Relaxed structures from a DFT study of the reaction BH2* → BH* + H* (decomposition of an adsorbed fragment; the group's H moves to a surface Si atom that is three or more bonds from its site, and its B atom bonds to a surface Si atom that is two bonds from its site) at the two atoms of one dimer (Si-BH2 and Si-H) on otherwise clean Si(001)-2×1, strained by +3.0% in its plane

They can include metastable forms and reference structures, such as a clean host or a free molecule. Learned potentials proposed many of the starting structures, and made any amorphous part.

A slab (BH35Si112), relaxed in r2SCAN+rVV10 with the first 64 atoms held:
148
Lattice="15.836 0 0 0 15.836 0 0 0 22.5" pbc="T T F"
H 1.98 0.826 6
H 5.939 0.826 6
H 9.898 0.826 6
H 13.857 0.826 6
H 1.98 3.134 6
H 5.939 3.134 6
H 9.898 3.134 6
H 13.857 3.134 6
H 1.98 4.785 6
H 5.939 4.785 6
H 9.898 4.785 6
H 13.857 4.785 6
H 1.98 7.093 6
H 5.939 7.093 6
H 9.898 7.093 6
H 13.857 7.093 6
H 1.98 8.743 6
H 5.939 8.743 6
H 9.898 8.743 6
H 13.857 8.743 6
H 1.98 11.052 6
H 5.939 11.052 6
H 9.898 11.052 6
H 13.857 11.052 6
H 1.98 12.703 6
H 5.939 12.703 6
H 9.898 12.703 6
H 13.857 12.703 6
H 1.98 15.011 6
H 5.939 15.011 6
H 9.898 15.011 6
H 13.857 15.011 6
Si 1.98 1.98 6.943
Si 5.939 1.98 6.943
Si 9.898 1.98 6.943
Si 13.857 1.98 6.943
Si 1.98 5.939 6.943
Si 5.939 5.939 6.943
Si 9.898 5.939 6.943
Si 13.857 5.939 6.943
Si 1.98 9.898 6.943
Si 5.939 9.898 6.943
Si 9.898 9.898 6.943
Si 13.857 9.898 6.943
Si 1.98 13.857 6.943
Si 5.939 13.857 6.943
Si 9.898 13.857 6.943
Si 13.857 13.857 6.943
Si 0 1.98 8.273
Si 3.959 1.98 8.273
Si 7.918 1.98 8.273
Si 11.877 1.98 8.273
Si 0 5.939 8.273
Si 3.959 5.939 8.273
Si 7.918 5.939 8.273
Si 11.877 5.939 8.273
Si 0 9.898 8.273
Si 3.959 9.898 8.273
Si 7.918 9.898 8.273
Si 11.877 9.898 8.273
Si 0 13.857 8.273
Si 3.959 13.857 8.273
Si 7.918 13.857 8.273
Si 11.877 13.857 8.273
Si 4.017 -0.001 9.601
Si 15.81 -0.001 9.607
Si 3.981 3.963 9.61
Si 7.872 3.966 9.613
Si 11.878 3.967 9.614
Si 15.78 3.959 9.591
Si 4.001 7.911 9.578
Si 7.897 7.917 9.59
Si 11.935 7.916 9.593
Si 15.819 7.917 9.599
Si 3.97 11.881 9.591
Si 7.886 11.874 9.604
Si 11.914 11.88 9.588
Si 15.789 11.878 9.588
Si 7.904 15.833 9.608
Si 11.902 15.827 9.622
Si 2.006 0.001 10.82
Si 1.947 3.96 10.821
Si 2.008 7.915 10.818
Si 9.921 7.917 10.807
Si 1.952 11.879 10.822
Si 9.912 11.871 10.827
Si 9.864 3.996 10.875
Si 9.893 15.812 10.884
Si 13.835 3.96 11.019
Si 5.937 7.898 10.99
Si 13.883 7.921 11.029
Si 5.911 11.887 11.004
Si 13.855 11.878 11.014
Si 5.967 15.834 11.04
Si 13.865 15.828 11.045
Si 5.924 3.969 11.052
Si 1.976 1.981 12.106
Si 9.87 1.984 12.137
Si 1.978 5.938 12.104
Si 9.867 5.991 12.145
Si 1.991 9.896 12.101
Si 10.036 9.892 12.06
Si 1.978 13.858 12.105
Si 9.906 13.813 12.172
Si 5.871 9.884 12.324
Si 5.934 1.982 12.43
Si 13.864 1.989 12.409
Si 13.87 5.935 12.401
Si 5.936 5.965 12.438
Si 13.885 9.909 12.398
Si 5.927 13.841 12.422
Si 13.853 13.837 12.423
Si 8.037 9.819 13.324
Si 3.825 1.883 13.624
Si 11.758 1.939 13.604
Si 0.127 2.081 13.624
Si 0.129 5.838 13.624
Si 3.825 6.042 13.624
Si 11.773 6.012 13.599
Si 3.831 9.792 13.628
Si 0.141 9.997 13.611
Si 11.807 9.966 13.607
Si 11.764 13.746 13.648
Si 0.126 13.75 13.618
Si 3.825 13.956 13.622
Si 8.026 2.087 13.652
Si 8.036 5.99 13.678
Si 8.01 13.738 13.669
Si 2.947 3.962 14.332
Si 10.828 3.991 14.323
Si 1.009 7.917 14.326
Si 2.955 11.876 14.328
Si 1 15.833 14.327
Si 8.857 15.828 14.362
Si 8.973 11.677 14.491
Si 11.085 15.781 14.659
Si 8.766 8.018 14.758
Si 11.159 7.988 14.756
Si 8.619 4.021 14.927
Si 3.225 0.001 14.977
Si 0.722 3.96 14.987
Si 3.233 7.915 14.989
Si 11.281 11.831 14.988
Si 0.733 11.872 14.975
B 8.021 9.785 15.448
H 6.87 9.93 15.735
H 8.867 10.344 16.132
H 11.625 7.963 16.173

A slab (BH35Si112), relaxed in r2SCAN+rVV10 with the first 64 atoms held:
148
Lattice="15.836 0 0 0 15.836 0 0 0 22.5" pbc="T T F"
H 1.98 0.826 6
H 5.939 0.826 6
H 9.898 0.826 6
H 13.857 0.826 6
H 1.98 3.134 6
H 5.939 3.134 6
H 9.898 3.134 6
H 13.857 3.134 6
H 1.98 4.785 6
H 5.939 4.785 6
H 9.898 4.785 6
H 13.857 4.785 6
H 1.98 7.093 6
H 5.939 7.093 6
H 9.898 7.093 6
H 13.857 7.093 6
H 1.98 8.743 6
H 5.939 8.743 6
H 9.898 8.743 6
H 13.857 8.743 6
H 1.98 11.052 6
H 5.939 11.052 6
H 9.898 11.052 6
H 13.857 11.052 6
H 1.98 12.703 6
H 5.939 12.703 6
H 9.898 12.703 6
H 13.857 12.703 6
H 1.98 15.011 6
H 5.939 15.011 6
H 9.898 15.011 6
H 13.857 15.011 6
Si 1.98 1.98 6.943
Si 5.939 1.98 6.943
Si 9.898 1.98 6.943
Si 13.857 1.98 6.943
Si 1.98 5.939 6.943
Si 5.939 5.939 6.943
Si 9.898 5.939 6.943
Si 13.857 5.939 6.943
Si 1.98 9.898 6.943
Si 5.939 9.898 6.943
Si 9.898 9.898 6.943
Si 13.857 9.898 6.943
Si 1.98 13.857 6.943
Si 5.939 13.857 6.943
Si 9.898 13.857 6.943
Si 13.857 13.857 6.943
Si 0 1.98 8.273
Si 3.959 1.98 8.273
Si 7.918 1.98 8.273
Si 11.877 1.98 8.273
Si 0 5.939 8.273
Si 3.959 5.939 8.273
Si 7.918 5.939 8.273
Si 11.877 5.939 8.273
Si 0 9.898 8.273
Si 3.959 9.898 8.273
Si 7.918 9.898 8.273
Si 11.877 9.898 8.273
Si 0 13.857 8.273
Si 3.959 13.857 8.273
Si 7.918 13.857 8.273
Si 11.877 13.857 8.273
Si 4.015 -0.002 9.6
Si 15.808 -0.001 9.608
Si 3.984 3.962 9.612
Si 7.876 3.964 9.616
Si 11.879 3.966 9.613
Si 15.782 3.96 9.59
Si 3.999 7.912 9.577
Si 7.896 7.918 9.589
Si 11.934 7.917 9.593
Si 15.817 7.918 9.6
Si 3.972 11.882 9.592
Si 7.888 11.875 9.606
Si 11.917 11.879 9.586
Si 15.791 11.878 9.587
Si 7.899 15.834 9.606
Si 11.898 15.828 9.623
Si 2.005 0.001 10.821
Si 1.949 3.96 10.821
Si 2.007 7.915 10.818
Si 9.919 7.923 10.806
Si 1.954 11.878 10.821
Si 9.917 11.874 10.824
Si 9.869 3.989 10.881
Si 9.886 15.809 10.881
Si 13.837 3.962 11.016
Si 5.936 7.901 10.988
Si 13.881 7.923 11.032
Si 5.912 11.889 11.007
Si 13.858 11.876 11.011
Si 5.961 15.833 11.039
Si 13.861 15.826 11.045
Si 5.928 3.966 11.056
Si 1.977 1.98 12.105
Si 9.867 1.977 12.143
Si 1.977 5.939 12.104
Si 9.87 5.992 12.142
Si 1.99 9.896 12.101
Si 10.036 9.896 12.061
Si 1.978 13.858 12.106
Si 9.903 13.815 12.167
Si 5.873 9.885 12.324
Si 5.934 1.974 12.434
Si 13.868 1.991 12.403
Si 13.869 5.935 12.402
Si 5.932 5.968 12.433
Si 13.88 9.911 12.404
Si 5.929 13.845 12.427
Si 13.853 13.832 12.419
Si 8.036 9.839 13.33
Si 3.824 1.88 13.625
Si 11.768 1.965 13.602
Si 0.127 2.082 13.622
Si 0.128 5.839 13.623
Si 3.823 6.044 13.623
Si 11.77 6.017 13.6
Si 3.831 9.792 13.627
Si 0.139 9.998 13.611
Si 11.8 9.974 13.614
Si 0.125 13.749 13.618
Si 11.766 13.701 13.642
Si 3.825 13.958 13.623
Si 8.03 2.025 13.652
Si 8.031 6.004 13.668
Si 8.018 13.776 13.667
Si 2.949 3.962 14.331
Si 10.83 3.997 14.333
Si 1.01 7.918 14.326
Si 2.958 11.876 14.328
Si 0.996 15.833 14.327
Si 8.956 11.701 14.494
Si 10.993 15.763 14.479
Si 8.727 15.814 14.634
Si 8.765 8.026 14.764
Si 11.161 7.992 14.757
Si 8.616 4.007 14.859
Si 3.22 0.001 14.979
Si 0.723 3.96 14.985
Si 3.234 7.916 14.992
Si 11.266 11.821 15.029
Si 0.736 11.871 14.972
B 8.007 9.779 15.457
H 6.851 9.916 15.731
H 8.842 10.353 16.141
H 11.626 7.966 16.175

A slab (BH35Si112), relaxed in r2SCAN+rVV10 with the first 64 atoms held:
148
Lattice="15.836 0 0 0 15.836 0 0 0 22.5" pbc="T T F"
H 1.98 0.826 6
H 5.939 0.826 6
H 9.898 0.826 6
H 13.857 0.826 6
H 1.98 3.134 6
H 5.939 3.134 6
H 9.898 3.134 6
H 13.857 3.134 6
H 1.98 4.785 6
H 5.939 4.785 6
H 9.898 4.785 6
H 13.857 4.785 6
H 1.98 7.093 6
H 5.939 7.093 6
H 9.898 7.093 6
H 13.857 7.093 6
H 1.98 8.743 6
H 5.939 8.743 6
H 9.898 8.743 6
H 13.857 8.743 6
H 1.98 11.052 6
H 5.939 11.052 6
H 9.898 11.052 6
H 13.857 11.052 6
H 1.98 12.703 6
H 5.939 12.703 6
H 9.898 12.703 6
H 13.857 12.703 6
H 1.98 15.011 6
H 5.939 15.011 6
H 9.898 15.011 6
H 13.857 15.011 6
Si 1.98 1.98 6.943
Si 5.939 1.98 6.943
Si 9.898 1.98 6.943
Si 13.857 1.98 6.943
Si 1.98 5.939 6.943
Si 5.939 5.939 6.943
Si 9.898 5.939 6.943
Si 13.857 5.939 6.943
Si 1.98 9.898 6.943
Si 5.939 9.898 6.943
Si 9.898 9.898 6.943
Si 13.857 9.898 6.943
Si 1.98 13.857 6.943
Si 5.939 13.857 6.943
Si 9.898 13.857 6.943
Si 13.857 13.857 6.943
Si 0 1.98 8.273
Si 3.959 1.98 8.273
Si 7.918 1.98 8.273
Si 11.877 1.98 8.273
Si 0 5.939 8.273
Si 3.959 5.939 8.273
Si 7.918 5.939 8.273
Si 11.877 5.939 8.273
Si 0 9.898 8.273
Si 3.959 9.898 8.273
Si 7.918 9.898 8.273
Si 11.877 9.898 8.273
Si 0 13.857 8.273
Si 3.959 13.857 8.273
Si 7.918 13.857 8.273
Si 11.877 13.857 8.273
Si 3.972 0 9.604
Si 15.774 -0.001 9.596
Si 4.019 3.959 9.596
Si 7.907 3.96 9.604
Si 11.931 3.962 9.604
Si 15.822 3.958 9.6
Si 3.97 7.918 9.598
Si 7.867 7.919 9.597
Si 11.902 7.919 9.597
Si 15.78 7.918 9.594
Si 4.011 11.882 9.589
Si 7.908 11.877 9.606
Si 11.927 11.873 9.608
Si 15.818 11.878 9.602
Si 7.857 15.834 9.598
Si 11.885 15.832 9.606
Si 1.943 0.001 10.821
Si 2.014 3.958 10.82
Si 9.925 3.962 10.841
Si 1.948 7.92 10.822
Si 9.881 7.911 10.816
Si 2.01 11.88 10.819
Si 9.857 15.816 10.832
Si 9.922 11.846 10.853
Si 5.912 0.004 11.037
Si 5.967 3.961 11.031
Si 13.885 3.958 11.032
Si 5.912 7.924 11.019
Si 13.841 7.921 11.03
Si 5.955 11.892 11.013
Si 13.881 11.875 11.037
Si 13.829 15.831 11.034
Si 1.98 1.98 12.105
Si 9.895 1.967 12.11
Si 1.985 5.939 12.104
Si 9.931 5.948 12.11
Si 1.983 9.901 12.105
Si 9.945 9.855 12.131
Si 9.897 13.839 12.135
Si 1.978 13.857 12.106
Si 5.94 1.985 12.424
Si 13.861 1.975 12.414
Si 5.928 5.949 12.408
Si 13.864 5.939 12.41
Si 5.914 9.915 12.378
Si 13.857 9.898 12.421
Si 5.935 13.859 12.422
Si 13.854 13.855 12.424
Si 0.129 1.881 13.623
Si 8.048 1.89 13.624
Si 3.831 2.08 13.623
Si 11.754 2.051 13.609
Si 3.831 5.843 13.623
Si 11.766 5.903 13.611
Si 0.132 6.037 13.615
Si 8.042 6.02 13.592
Si 0.13 9.805 13.616
Si 8.01 9.941 13.556
Si 11.759 9.948 13.631
Si 3.834 10.007 13.622
Si 3.828 13.761 13.623
Si 0.127 13.954 13.625
Si 11.759 13.732 13.651
Si 8.029 13.983 13.653
Si 2.951 0.003 14.335
Si 1.009 3.96 14.331
Si 8.954 3.964 14.316
Si 2.962 7.926 14.331
Si 1.013 11.88 14.334
Si 8.98 11.938 14.316
Si 10.877 15.807 14.34
Si 8.83 7.88 14.842
Si 11.225 7.913 14.765
Si 11.168 3.973 14.894
Si 0.726 0 14.978
Si 8.651 0.021 14.988
Si 3.235 3.96 14.976
Si 0.737 7.921 14.96
Si 11.212 11.843 15.024
Si 3.238 11.883 14.984
B 7.856 9.334 15.688
H 6.661 9.332 15.781
H 11.699 7.903 16.18
H 8.523 10.053 16.381

A slab (BH35Si112), relaxed in r2SCAN+rVV10 with the first 64 atoms held:
148
Lattice="15.836 0 0 0 15.836 0 0 0 22.5" pbc="T T F"
H 1.98 0.826 6
H 5.939 0.826 6
H 9.898 0.826 6
H 13.857 0.826 6
H 1.98 3.134 6
H 5.939 3.134 6
H 9.898 3.134 6
H 13.857 3.134 6
H 1.98 4.785 6
H 5.939 4.785 6
H 9.898 4.785 6
H 13.857 4.785 6
H 1.98 7.093 6
H 5.939 7.093 6
H 9.898 7.093 6
H 13.857 7.093 6
H 1.98 8.743 6
H 5.939 8.743 6
H 9.898 8.743 6
H 13.857 8.743 6
H 1.98 11.052 6
H 5.939 11.052 6
H 9.898 11.052 6
H 13.857 11.052 6
H 1.98 12.703 6
H 5.939 12.703 6
H 9.898 12.703 6
H 13.857 12.703 6
H 1.98 15.011 6
H 5.939 15.011 6
H 9.898 15.011 6
H 13.857 15.011 6
Si 1.98 1.98 6.943
Si 5.939 1.98 6.943
Si 9.898 1.98 6.943
Si 13.857 1.98 6.943
Si 1.98 5.939 6.943
Si 5.939 5.939 6.943
Si 9.898 5.939 6.943
Si 13.857 5.939 6.943
Si 1.98 9.898 6.943
Si 5.939 9.898 6.943
Si 9.898 9.898 6.943
Si 13.857 9.898 6.943
Si 1.98 13.857 6.943
Si 5.939 13.857 6.943
Si 9.898 13.857 6.943
Si 13.857 13.857 6.943
Si 0 1.98 8.273
Si 3.959 1.98 8.273
Si 7.918 1.98 8.273
Si 11.877 1.98 8.273
Si 0 5.939 8.273
Si 3.959 5.939 8.273
Si 7.918 5.939 8.273
Si 11.877 5.939 8.273
Si 0 9.898 8.273
Si 3.959 9.898 8.273
Si 7.918 9.898 8.273
Si 11.877 9.898 8.273
Si 0 13.857 8.273
Si 3.959 13.857 8.273
Si 7.918 13.857 8.273
Si 11.877 13.857 8.273
Si 4.012 -0.002 9.599
Si 3.986 3.961 9.612
Si 7.878 3.963 9.617
Si 11.88 3.967 9.612
Si 15.784 3.96 9.59
Si 3.999 7.912 9.576
Si 7.897 7.918 9.59
Si 11.935 7.917 9.593
Si 15.817 7.918 9.601
Si 3.974 11.883 9.592
Si 7.89 11.876 9.608
Si 11.921 11.878 9.585
Si 15.792 11.878 9.587
Si 7.893 15.834 9.604
Si 11.894 15.827 9.624
Si 15.807 15.834 9.608
Si 2.003 0.001 10.821
Si 1.951 3.96 10.82
Si 2.007 7.916 10.818
Si 9.921 7.925 10.808
Si 1.955 11.878 10.821
Si 9.924 11.871 10.823
Si 9.873 3.989 10.883
Si 9.876 15.803 10.88
Si 13.838 3.963 11.014
Si 5.935 7.902 10.985
Si 13.88 7.925 11.035
Si 5.914 11.893 11.01
Si 13.859 11.875 11.013
Si 5.956 15.833 11.036
Si 13.858 15.823 11.044
Si 5.93 3.963 11.059
Si 1.975 1.981 12.105
Si 9.855 1.975 12.144
Si 1.977 5.939 12.103
Si 9.869 5.992 12.142
Si 1.99 9.896 12.101
Si 10.035 9.895 12.063
Si 1.977 13.858 12.106
Si 9.89 13.812 12.165
Si 5.872 9.886 12.319
Si 5.937 1.968 12.437
Si 13.868 1.989 12.397
Si 13.868 5.935 12.403
Si 5.93 5.969 12.429
Si 13.877 9.913 12.409
Si 13.852 13.83 12.422
Si 5.934 13.85 12.429
Si 8.031 9.854 13.329
Si 3.824 1.879 13.622
Si 11.767 1.97 13.593
Si 0.126 2.081 13.621
Si 0.129 5.839 13.622
Si 3.823 6.044 13.622
Si 11.771 6.019 13.604
Si 3.833 9.79 13.625
Si 0.14 9.998 13.613
Si 11.794 9.977 13.618
Si 0.126 13.748 13.621
Si 3.828 13.961 13.62
Si 8.031 1.97 13.662
Si 8.027 6.004 13.663
Si 11.766 13.682 13.653
Si 8.021 13.824 13.674
Si 2.95 3.961 14.329
Si 10.808 3.998 14.306
Si 1.012 7.918 14.326
Si 2.967 11.877 14.325
Si 10.868 15.746 14.31
Si 0.996 15.832 14.326
Si 8.926 11.722 14.494
Si 8.6 3.989 14.826
Si 8.76 8.03 14.764
Si 11.157 7.996 14.759
Si 8.652 15.81 14.815
Si 3.219 0.002 14.976
Si 0.725 3.96 14.981
Si 3.235 7.916 14.992
Si 11.24 11.814 15.045
Si 0.747 11.87 14.969
B 7.991 9.773 15.457
H 6.832 9.902 15.721
H 8.815 10.37 16.136
H 11.622 7.968 16.177

A slab (BH35Si112), relaxed in r2SCAN+rVV10 with the first 64 atoms held:
148
Lattice="15.836 0 0 0 15.836 0 0 0 22.5" pbc="T T F"
H 1.98 0.826 6
H 5.939 0.826 6
H 9.898 0.826 6
H 13.857 0.826 6
H 1.98 3.134 6
H 5.939 3.134 6
H 9.898 3.134 6
H 13.857 3.134 6
H 1.98 4.785 6
H 5.939 4.785 6
H 9.898 4.785 6
H 13.857 4.785 6
H 1.98 7.093 6
H 5.939 7.093 6
H 9.898 7.093 6
H 13.857 7.093 6
H 1.98 8.743 6
H 5.939 8.743 6
H 9.898 8.743 6
H 13.857 8.743 6
H 1.98 11.052 6
H 5.939 11.052 6
H 9.898 11.052 6
H 13.857 11.052 6
H 1.98 12.703 6
H 5.939 12.703 6
H 9.898 12.703 6
H 13.857 12.703 6
H 1.98 15.011 6
H 5.939 15.011 6
H 9.898 15.011 6
H 13.857 15.011 6
Si 1.98 1.98 6.943
Si 5.939 1.98 6.943
Si 9.898 1.98 6.943
Si 13.857 1.98 6.943
Si 1.98 5.939 6.943
Si 5.939 5.939 6.943
Si 9.898 5.939 6.943
Si 13.857 5.939 6.943
Si 1.98 9.898 6.943
Si 5.939 9.898 6.943
Si 9.898 9.898 6.943
Si 13.857 9.898 6.943
Si 1.98 13.857 6.943
Si 5.939 13.857 6.943
Si 9.898 13.857 6.943
Si 13.857 13.857 6.943
Si 0 1.98 8.273
Si 3.959 1.98 8.273
Si 7.918 1.98 8.273
Si 11.877 1.98 8.273
Si 0 5.939 8.273
Si 3.959 5.939 8.273
Si 7.918 5.939 8.273
Si 11.877 5.939 8.273
Si 0 9.898 8.273
Si 3.959 9.898 8.273
Si 7.918 9.898 8.273
Si 11.877 9.898 8.273
Si 0 13.857 8.273
Si 3.959 13.857 8.273
Si 7.918 13.857 8.273
Si 11.877 13.857 8.273
Si 15.817 0 9.596
Si 3.995 3.966 9.61
Si 7.887 3.967 9.612
Si 11.895 3.97 9.625
Si 15.813 3.963 9.608
Si 3.958 7.911 9.587
Si 7.872 7.921 9.591
Si 11.918 7.912 9.588
Si 15.805 7.915 9.578
Si 3.97 11.884 9.579
Si 7.873 11.875 9.586
Si 11.924 11.883 9.591
Si 15.823 11.878 9.594
Si 3.994 15.83 9.607
Si 7.889 15.824 9.621
Si 11.894 15.825 9.622
Si 1.984 0.002 10.848
Si 1.951 7.917 10.832
Si 9.902 7.913 10.806
Si 1.986 11.85 10.847
Si 9.899 11.87 10.795
Si 1.987 3.991 10.851
Si 9.878 4.002 10.885
Si 9.889 15.793 10.905
Si 13.867 0.004 11.01
Si 5.951 3.983 11.047
Si 13.861 3.974 11.034
Si 5.903 7.901 10.984
Si 13.872 7.908 10.992
Si 5.91 11.888 10.98
Si 13.88 11.873 11.005
Si 5.945 15.82 11.049
Si 9.97 9.9 12.035
Si 2.016 1.995 12.112
Si 9.897 1.993 12.148
Si 1.992 5.958 12.13
Si 2.001 9.883 12.122
Si 2.017 13.844 12.108
Si 9.878 5.993 12.181
Si 9.864 13.766 12.186
Si 5.837 9.894 12.289
Si 5.903 1.984 12.402
Si 13.86 1.978 12.395
Si 5.906 5.98 12.441
Si 13.907 5.962 12.411
Si 13.964 9.884 12.353
Si 5.909 13.818 12.43
Si 13.882 13.855 12.376
Si 7.991 9.888 13.279
Si 11.869 9.851 13.491
Si 11.766 1.929 13.622
Si 0.116 2.015 13.595
Si 3.824 2.011 13.638
Si 7.997 1.97 13.595
Si 3.808 5.951 13.631
Si 11.797 6.004 13.594
Si 0.161 9.731 13.649
Si 3.825 9.884 13.619
Si 0.123 13.825 13.596
Si 3.821 13.824 13.638
Si 11.81 13.915 13.631
Si 0.148 6.109 13.656
Si 7.994 6.148 13.706
Si 7.975 13.663 13.719
Si 1.111 0.004 14.276
Si 8.853 4.041 14.343
Si 1.064 4.055 14.292
Si 1.061 11.784 14.29
Si 11.034 11.841 14.33
Si 8.936 15.741 14.302
Si 11.094 3.981 14.555
Si 3.316 -0.001 14.812
Si 3.158 7.922 14.807
Si 11.168 7.984 14.754
Si 8.78 8.168 14.815
Si 8.737 11.645 14.824
Si 3.28 3.983 14.864
Si 3.282 11.848 14.85
Si 11.154 15.823 14.883
Si 0.725 7.922 15.099
B 7.954 9.892 15.399
H 6.792 9.914 15.691
H 3.791 7.933 16.16
H 11.684 8.047 16.152

A slab (BH35Si112), relaxed in r2SCAN+rVV10 with the first 64 atoms held:
148
Lattice="15.836 0 0 0 15.836 0 0 0 22.5" pbc="T T F"
H 1.98 0.826 6
H 5.939 0.826 6
H 9.898 0.826 6
H 13.857 0.826 6
H 1.98 3.134 6
H 5.939 3.134 6
H 9.898 3.134 6
H 13.857 3.134 6
H 1.98 4.785 6
H 5.939 4.785 6
H 9.898 4.785 6
H 13.857 4.785 6
H 1.98 7.093 6
H 5.939 7.093 6
H 9.898 7.093 6
H 13.857 7.093 6
H 1.98 8.743 6
H 5.939 8.743 6
H 9.898 8.743 6
H 13.857 8.743 6
H 1.98 11.052 6
H 5.939 11.052 6
H 9.898 11.052 6
H 13.857 11.052 6
H 1.98 12.703 6
H 5.939 12.703 6
H 9.898 12.703 6
H 13.857 12.703 6
H 1.98 15.011 6
H 5.939 15.011 6
H 9.898 15.011 6
H 13.857 15.011 6
Si 1.98 1.98 6.943
Si 5.939 1.98 6.943
Si 9.898 1.98 6.943
Si 13.857 1.98 6.943
Si 1.98 5.939 6.943
Si 5.939 5.939 6.943
Si 9.898 5.939 6.943
Si 13.857 5.939 6.943
Si 1.98 9.898 6.943
Si 5.939 9.898 6.943
Si 9.898 9.898 6.943
Si 13.857 9.898 6.943
Si 1.98 13.857 6.943
Si 5.939 13.857 6.943
Si 9.898 13.857 6.943
Si 13.857 13.857 6.943
Si 0 1.98 8.273
Si 3.959 1.98 8.273
Si 7.918 1.98 8.273
Si 11.877 1.98 8.273
Si 0 5.939 8.273
Si 3.959 5.939 8.273
Si 7.918 5.939 8.273
Si 11.877 5.939 8.273
Si 0 9.898 8.273
Si 3.959 9.898 8.273
Si 7.918 9.898 8.273
Si 11.877 9.898 8.273
Si 0 13.857 8.273
Si 3.959 13.857 8.273
Si 7.918 13.857 8.273
Si 11.877 13.857 8.273
Si 4.001 3.966 9.613
Si 7.889 3.965 9.612
Si 11.882 3.97 9.62
Si 15.805 3.962 9.606
Si 3.975 7.908 9.578
Si 7.886 7.917 9.587
Si 11.916 7.912 9.584
Si 15.804 7.917 9.583
Si 3.97 11.883 9.588
Si 7.887 11.877 9.592
Si 11.917 11.884 9.59
Si 15.811 11.877 9.596
Si 4.004 15.832 9.611
Si 7.894 15.83 9.615
Si 11.887 15.825 9.621
Si 15.809 15.834 9.602
Si 1.984 3.976 10.846
Si 1.969 7.923 10.815
Si 9.908 7.915 10.805
Si 1.972 11.86 10.85
Si 9.908 11.879 10.815
Si 1.987 15.83 10.838
Si 9.874 4.002 10.892
Si 9.882 15.803 10.9
Si 13.848 3.963 11.022
Si 5.918 7.89 10.975
Si 13.867 7.915 10.996
Si 5.917 11.897 10.982
Si 13.868 11.88 11.008
Si 13.856 15.832 11.02
Si 5.955 3.972 11.052
Si 5.959 15.826 11.053
Si 9.992 9.896 12.035
Si 2.023 1.981 12.116
Si 9.888 1.988 12.141
Si 2.01 5.964 12.107
Si 2.002 9.878 12.118
Si 2.004 13.847 12.119
Si 9.87 6 12.173
Si 9.877 13.796 12.189
Si 5.891 9.888 12.267
Si 5.925 1.983 12.427
Si 13.837 1.978 12.396
Si 5.943 5.97 12.44
Si 13.85 5.952 12.392
Si 13.901 9.892 12.363
Si 5.949 13.825 12.438
Si 13.853 13.851 12.402
Si 8.025 9.877 13.281
Si 11.822 9.887 13.536
Si 11.743 1.943 13.621
Si 0.105 1.987 13.587
Si 3.828 1.99 13.644
Si 8.021 2.01 13.625
Si 3.833 5.915 13.613
Si 0.113 5.998 13.592
Si 11.762 6.002 13.612
Si 0.135 9.871 13.601
Si 3.872 9.858 13.583
Si 0.114 13.811 13.602
Si 3.844 13.914 13.618
Si 11.77 13.851 13.635
Si 8.025 6.113 13.717
Si 8.017 13.659 13.731
Si 1.102 3.992 14.293
Si 1.093 15.82 14.309
Si 8.887 15.769 14.377
Si 8.76 4.033 14.616
Si 11.041 3.985 14.578
Si 0.863 11.846 14.648
Si 3.168 11.871 14.581
Si 0.836 7.927 14.73
Si 11.147 11.823 14.657
Si 3.244 7.902 14.779
Si 11.158 7.986 14.767
Si 8.765 8.153 14.832
Si 8.788 11.622 14.828
Si 11.121 15.812 14.791
Si 3.302 0.017 14.884
Si 3.306 3.968 14.886
B 7.948 9.898 15.404
H 6.777 9.914 15.659
H 3.725 7.927 16.191
H 11.673 8.019 16.167
